Relaxed structures from a DFT study of Cu at the (11-21)[1-100] symmetric tilt grain boundary in hcp Ru

They can include metastable forms and reference structures, such as a clean host or a free molecule. Learned potentials proposed many of the starting structures, and made any amorphous part.

A slab (CuRu159, net moment 1 μB), relaxed in r2SCAN with the first 28 atoms held:
160
Lattice="9.3673 0 0 -4.6836 8.9433 0 0 0 37.85" pbc="T T F"
Ru 1.324 0.808 16.659
Ru 6.008 0.808 16.659
Ru -1.018 5.279 16.659
Ru 3.666 5.279 16.659
Ru -0.171 2.824 17.26
Ru 4.512 2.824 17.26
Ru -2.513 7.295 17.26
Ru 2.17 7.295 17.26
Ru 3.639 0.375 17.881
Ru 8.323 0.375 17.881
Ru 1.298 4.847 17.881
Ru 5.981 4.847 17.881
Ru 2.342 2.521 18.608
Ru 7.025 2.521 18.608
Ru 0 6.993 18.608
Ru 4.683 6.993 18.608
Ru 1.017 0.392 19.326
Ru 5.701 0.392 19.326
Ru -1.324 4.863 19.326
Ru 3.359 4.863 19.326
Ru 0.151 2.844 19.934
Ru 4.834 2.844 19.934
Ru -2.191 7.316 19.934
Ru 2.492 7.316 19.934
Ru 3.34 0.829 20.549
Ru 8.024 0.829 20.549
Ru 0.998 5.301 20.549
Ru 5.682 5.301 20.549
Cu 1.347 4.035 6.524
Ru 6.045 4.056 6.485
Ru -0.972 8.513 6.495
Ru 3.722 8.526 6.483
Ru 6.834 1.611 7.044
Ru 2.167 1.614 7.063
Ru -0.185 6.1 7.075
Ru 4.487 6.111 7.065
Ru -0.993 3.674 7.647
Ru 3.735 3.685 7.638
Ru -3.296 8.136 7.622
Ru 1.374 8.141 7.604
Ru -0.181 1.225 8.235
Ru 4.504 1.209 8.225
Ru -2.523 5.695 8.23
Ru 2.167 5.722 8.24
Ru 1.341 3.245 8.944
Ru 6.026 3.262 8.896
Ru -0.99 7.723 8.921
Ru 3.692 7.737 8.925
Ru 2.138 0.813 9.538
Ru 6.818 0.818 9.54
Ru -0.197 5.279 9.555
Ru 4.489 5.296 9.552
Ru -0.981 2.84 10.196
Ru 3.706 2.847 10.192
Ru -3.318 7.312 10.202
Ru 1.365 7.311 10.201
Ru -0.197 0.406 10.843
Ru 4.488 0.398 10.839
Ru -2.541 4.878 10.84
Ru 2.146 4.885 10.839
Ru 1.368 2.443 11.475
Ru 6.047 2.435 11.502
Ru -0.979 6.902 11.499
Ru 3.705 6.907 11.5
Ru 2.147 0.003 12.134
Ru -0.194 4.467 12.131
Ru 4.489 4.464 12.132
Ru 2.148 8.94 12.13
Ru -0.982 2.031 12.768
Ru 3.706 2.03 12.765
Ru -3.322 6.502 12.769
Ru 1.362 6.502 12.768
Ru 2.145 4.059 13.411
Ru 6.831 4.063 13.413
Ru -0.196 8.534 13.411
Ru 4.489 8.536 13.412
Ru 1.363 1.62 14.067
Ru 6.047 1.619 14.063
Ru -0.977 6.091 14.066
Ru 3.705 6.091 14.066
Ru -0.199 3.649 14.714
Ru 4.485 3.651 14.715
Ru -2.541 8.123 14.715
Ru 2.143 8.124 14.717
Ru 3.702 1.199 15.352
Ru 8.385 1.199 15.353
Ru 1.359 5.67 15.354
Ru 6.042 5.669 15.355
Ru 2.177 3.227 15.994
Ru 6.861 3.226 15.995
Ru -0.165 7.698 15.995
Ru 4.519 7.698 15.996
Ru 2.49 3.248 21.212
Ru 7.174 3.247 21.212
Ru 0.148 7.72 21.212
Ru 4.832 7.719 21.213
Ru -1.38 5.693 21.85
Ru 3.304 5.693 21.85
Ru 0.962 1.222 21.85
Ru 5.645 1.222 21.85
Ru 0.177 3.672 22.487
Ru 4.861 3.672 22.487
Ru -2.165 8.143 22.487
Ru 2.519 8.143 22.487
Ru 3.299 1.64 23.141
Ru 7.982 1.64 23.141
Ru 0.957 6.112 23.141
Ru 5.64 6.111 23.141
Ru 2.517 4.081 23.789
Ru 7.201 4.081 23.789
Ru 0.176 8.552 23.789
Ru 4.859 8.552 23.789
Ru 0.957 2.053 24.435
Ru 5.641 2.053 24.435
Ru -1.385 6.524 24.435
Ru 3.299 6.524 24.435
Ru 2.515 0.02 25.076
Ru 7.198 0.02 25.076
Ru 0.173 4.492 25.076
Ru 4.857 4.492 25.076
Ru 3.3 2.455 25.716
Ru 7.984 2.456 25.716
Ru 0.958 6.927 25.716
Ru 5.642 6.927 25.716
Ru 0.177 0.423 26.352
Ru 4.86 0.423 26.352
Ru -2.165 4.895 26.352
Ru 2.518 4.895 26.352
Ru 0.956 2.869 27.009
Ru 5.639 2.869 27.009
Ru -1.386 7.34 27.009
Ru 3.298 7.34 27.009
Ru 2.519 0.83 27.65
Ru 7.203 0.83 27.65
Ru 0.178 5.302 27.65
Ru 4.861 5.302 27.65
Ru -1.39 3.28 28.303
Ru 3.294 3.28 28.303
Ru -3.732 7.751 28.303
Ru 0.952 7.751 28.303
Ru 0.162 1.25 28.927
Ru 4.846 1.25 28.927
Ru -2.179 5.722 28.927
Ru 2.504 5.722 28.927
Ru 0.976 3.681 29.625
Ru 5.66 3.681 29.625
Ru -1.366 8.153 29.625
Ru 3.318 8.153 29.625
Ru 2.542 1.669 30.234
Ru 7.225 1.669 30.234
Ru 0.2 6.141 30.234
Ru 4.883 6.141 30.234
Ru -1.375 4.093 30.792
Ru 3.309 4.093 30.792
Ru -3.717 8.564 30.792
Ru 0.967 8.564 30.792
Ru 0.183 2.039 31.358
Ru 4.867 2.039 31.358
Ru -2.159 6.51 31.358
Ru 2.525 6.51 31.358
